Relaxed structures: Im-3m Li(100) on Pbcn Mo2C(111)

4 cells of Li(100) on 1 of Mo2C(111), with [010] along [10-1]; the film is strained by +3.4% and −1.6% in the plane and −0.9% along its normal. The learned potential PET-MAD placed the film on the substrate, for up to three pairs of terminations. DFT then relaxed up to 6 Å on each side of the interface, with the rest of the substrate held and the rest of the film rigid, and the same atoms of each slab alone.

The interface (C16Li28Mo32), relaxed in r2SCAN+rVV10:
76
Lattice="7.0287 0 0 -3.1709 6.985 0 0 0 35.84" pbc="T T F"
Mo 1.798 4.07 6.725
Mo 3.946 2.787 7.011
Mo -0.032 2.372 7.48
C 0.052 0.264 7.608
C -1.506 3.855 7.623
Mo 2.095 0.374 7.771
Mo 5.077 0.156 8.146
Mo 4.085 5.262 8.298
C 1.955 5.098 8.466
C 3.582 1.587 8.566
Mo -0.158 5.016 8.73
Mo 2.105 3.032 9.072
Mo 5.071 2.724 9.551
Mo 0.206 0.863 9.804
Mo 3.1 0.551 10.341
Mo 2.132 5.628 10.544
C 1.637 1.989 10.838
C 0.054 5.464 10.782
Mo -2.032 5.326 10.975
Mo 0.208 3.455 11.374
C 5.16 3.302 11.568
C 3.581 6.793 11.558
Mo 3.09 3.176 11.807
Mo 5.285 1.235 12.039
Mo 1.189 0.937 12.555
Mo 0.187 6.071 12.83
Mo 3.108 5.773 13.322
Mo -1.704 3.831 13.601
C 4.818 0.232 13.802
C 3.234 3.715 13.831
Mo 1.152 3.578 14.009
Mo 3.384 1.69 14.393
C 1.302 1.541 14.587
C -0.275 5.012 14.607
Mo 6.255 1.437 14.799
Mo -1.76 6.422 15.036
Mo 1.19 6.198 15.583
Mo 3.409 4.356 15.843
Mo -0.697 4.059 16.433
Mo 1.432 2.046 16.6
C -0.643 1.991 16.876
C -2.2 5.452 16.923
Mo 4.304 1.826 17.005
Mo 3.338 6.931 17.253
C 2.867 3.238 17.62
Mo -0.741 6.719 17.598
C 1.323 6.817 17.742
Mo 1.452 4.692 17.843
Li 4.211 4.425 18.604
Li -0.376 2.427 18.892
Li 2.594 2.107 19.261
Li 4.734 0.083 19.794
Li -0.501 5.069 19.879
Li 0.774 0.067 20.05
Li 1.612 3.855 20.922
Li 4.74 3.159 21.132
Li 2.925 1.269 22.223
Li -0.233 1.75 22.297
Li 3.364 5.535 22.269
Li -0.37 5.245 22.589
Li 1.421 3.469 24.123
Li 4.936 3.469 24.123
Li -1.921 6.962 24.123
Li 1.593 6.962 24.123
Li -0.42 1.727 25.793
Li 3.094 1.727 25.793
Li -0.249 5.22 25.793
Li 3.266 5.22 25.793
Li 1.425 3.481 27.445
Li 4.94 3.481 27.445
Li -1.917 6.973 27.445
Li 1.597 6.973 27.445
Li -0.417 1.736 29.276
Li 3.098 1.736 29.276
Li -0.245 5.229 29.276
Li 3.269 5.229 29.276

The strained slab of Im-3m Li(100) alone (Li28), relaxed in r2SCAN+rVV10:
28
Lattice="7.0287 0 0 -3.1709 6.985 0 0 0 24" pbc="T T F"
Li -0.417 1.734 6.846
Li 3.097 1.734 6.846
Li -0.246 5.227 6.846
Li 3.269 5.227 6.846
Li 1.424 3.478 8.677
Li 4.939 3.478 8.677
Li -1.918 6.97 8.677
Li 1.596 6.97 8.677
Li -0.421 1.725 10.33
Li 3.094 1.725 10.33
Li -0.249 5.218 10.33
Li 3.265 5.218 10.33
Li 1.421 3.468 12.001
Li 4.936 3.468 12.001
Li -1.921 6.96 12.001
Li 1.593 6.96 12.001
Li -0.421 1.726 13.671
Li 3.094 1.726 13.671
Li -0.249 5.218 13.671
Li 3.265 5.218 13.671
Li 1.425 3.479 15.324
Li 4.939 3.479 15.324
Li -1.917 6.972 15.324
Li 1.597 6.972 15.324
Li -0.417 1.735 17.154
Li 3.097 1.735 17.154
Li -0.245 5.227 17.154
Li 3.269 5.227 17.154

The interface (C16Li28Mo32), relaxed in r2SCAN+rVV10:
76
Lattice="7.0287 0 0 -3.1709 6.985 0 0 0 35.84" pbc="T T F"
Mo 4.126 2.591 6.818
Mo -0.145 2.232 7.337
C 0.075 0.135 7.425
C -1.476 3.864 7.439
Mo 2.105 0.344 7.56
Mo 5.081 0.103 7.951
Mo 4.033 5.161 8.142
C 1.956 5.043 8.211
C 3.573 1.562 8.393
Mo -0.087 4.963 8.54
Mo 2.062 3.029 8.751
Mo 5.081 2.704 9.355
Mo 0.227 0.842 9.591
Mo 3.088 0.539 10.137
Mo 2.13 5.603 10.373
C 1.654 2.018 10.577
C 0.053 5.456 10.573
Mo -2.033 5.32 10.771
Mo 0.213 3.439 11.149
C 5.162 3.301 11.369
C 3.578 6.792 11.351
Mo 3.083 3.185 11.579
Mo 5.297 1.244 11.846
Mo 1.189 0.937 12.34
Mo 0.185 6.069 12.601
Mo 3.12 5.78 13.116
Mo -1.705 3.837 13.378
C 4.822 0.226 13.595
C 3.232 3.709 13.6
Mo 1.14 3.579 13.788
Mo 3.39 1.692 14.16
C 1.315 1.55 14.373
C -0.283 5.02 14.39
Mo 6.259 1.426 14.603
Mo -1.744 6.455 14.849
Mo 1.189 6.18 15.369
Mo 3.336 4.368 15.595
Mo -0.719 4.023 16.197
Mo 1.459 2.059 16.394
C -0.607 1.979 16.677
C -2.22 5.452 16.679
Mo 4.357 1.853 16.801
Mo 3.309 6.928 17.097
C 2.854 3.258 17.423
Mo -0.756 6.76 17.415
Mo 1.394 4.725 17.629
C 1.295 6.863 17.613
Mo 4.29 4.364 18.262
Li -0.435 2.458 18.708
Li 2.357 2.317 19.083
Li 4.366 0.92 19.501
Li -0.358 5.154 19.744
Li 2.621 6 19.709
Li 1.064 0.095 19.948
Li 4.763 3.585 20.982
Li 1.718 3.807 21
Li -0.289 1.816 22.061
Li 3.116 1.521 22.16
Li 3.478 5.667 22.366
Li -0.187 5.519 22.457
Li 1.359 0.191 24.054
Li 4.873 0.191 24.054
Li 1.531 3.683 24.054
Li 5.045 3.683 24.054
Li -0.311 1.942 25.724
Li 3.203 1.942 25.724
Li -0.139 5.434 25.724
Li 3.375 5.434 25.724
Li 1.363 0.203 27.377
Li 4.877 0.203 27.377
Li 1.535 3.695 27.377
Li 5.049 3.695 27.377
Li -0.307 1.951 29.207
Li 3.207 1.951 29.207
Li -0.136 5.443 29.207
Li 3.379 5.443 29.207

The interface (C16Li28Mo32), relaxed in r2SCAN+rVV10:
76
Lattice="7.0287 0 0 -3.1709 6.985 0 0 0 35.84" pbc="T T F"
C 0.022 0.194 6.92
Mo -0.17 2.314 6.91
Mo 2.11 0.304 7.085
C -1.489 3.854 7.052
Mo 5.05 0.101 7.52
C 3.545 1.608 7.664
C 1.997 5.015 7.73
Mo 4.08 5.192 7.686
Mo -0.072 5.028 8.06
Mo 2.075 2.986 8.253
Mo 4.972 2.689 8.762
Mo 0.218 0.824 9.084
Mo 3.099 0.556 9.6
Mo 2.129 5.606 9.876
C 1.654 2.014 10.056
C 0.052 5.465 10.074
Mo -2.04 5.305 10.261
Mo 0.214 3.433 10.642
C 5.165 3.28 10.812
C 3.583 6.79 10.843
Mo 3.092 3.183 11.057
Mo 5.301 1.25 11.333
Mo 1.189 0.937 11.821
Mo 0.185 6.069 12.082
Mo 3.113 5.774 12.613
Mo -1.732 3.821 12.848
C 4.817 0.214 13.088
C 3.216 3.696 13.084
Mo 1.131 3.553 13.272
Mo 3.394 1.682 13.658
C -0.301 5.031 13.826
C 1.311 1.538 13.882
Mo 6.248 1.393 14.103
Mo -1.771 6.45 14.343
Mo 1.187 6.124 14.837
Mo 3.326 4.329 15.1
Mo -0.764 4.004 15.586
Mo 1.481 2.059 15.93
C -2.259 5.45 16.148
C -0.633 1.949 16.175
Mo 4.284 1.785 16.282
Mo 3.299 6.924 16.601
C 2.877 3.253 16.944
Mo -0.75 6.706 16.886
C 1.284 6.744 16.973
Mo 1.365 4.62 17.34
Mo 4.429 4.269 17.747
Mo -0.523 2.861 18.033
Li 2.531 2.239 18.672
Li 4.74 0.634 18.779
Li 0.721 0.464 19.192
Li -0.617 5.423 19.397
Li 2.899 5.534 19.705
Li 0.939 3.628 20.439
Li 4.565 3.213 20.49
Li 3.723 0.121 21.133
Li 6.283 1.353 21.669
Li -1.402 5.236 22.22
Li 2.129 1.847 22.318
Li 2.353 5.169 22.47
Li 0.472 3.438 24.015
Li 3.986 3.438 24.015
Li -2.87 6.93 24.015
Li 0.644 6.93 24.015
Li 2.144 1.696 25.685
Li 5.659 1.696 25.685
Li -1.198 5.188 25.685
Li 2.316 5.188 25.685
Li 0.476 3.449 27.338
Li 3.99 3.449 27.338
Li -2.867 6.941 27.338
Li 0.648 6.941 27.338
Li 2.148 1.705 29.169
Li 5.663 1.705 29.169
Li -1.194 5.197 29.169
Li 2.32 5.197 29.169
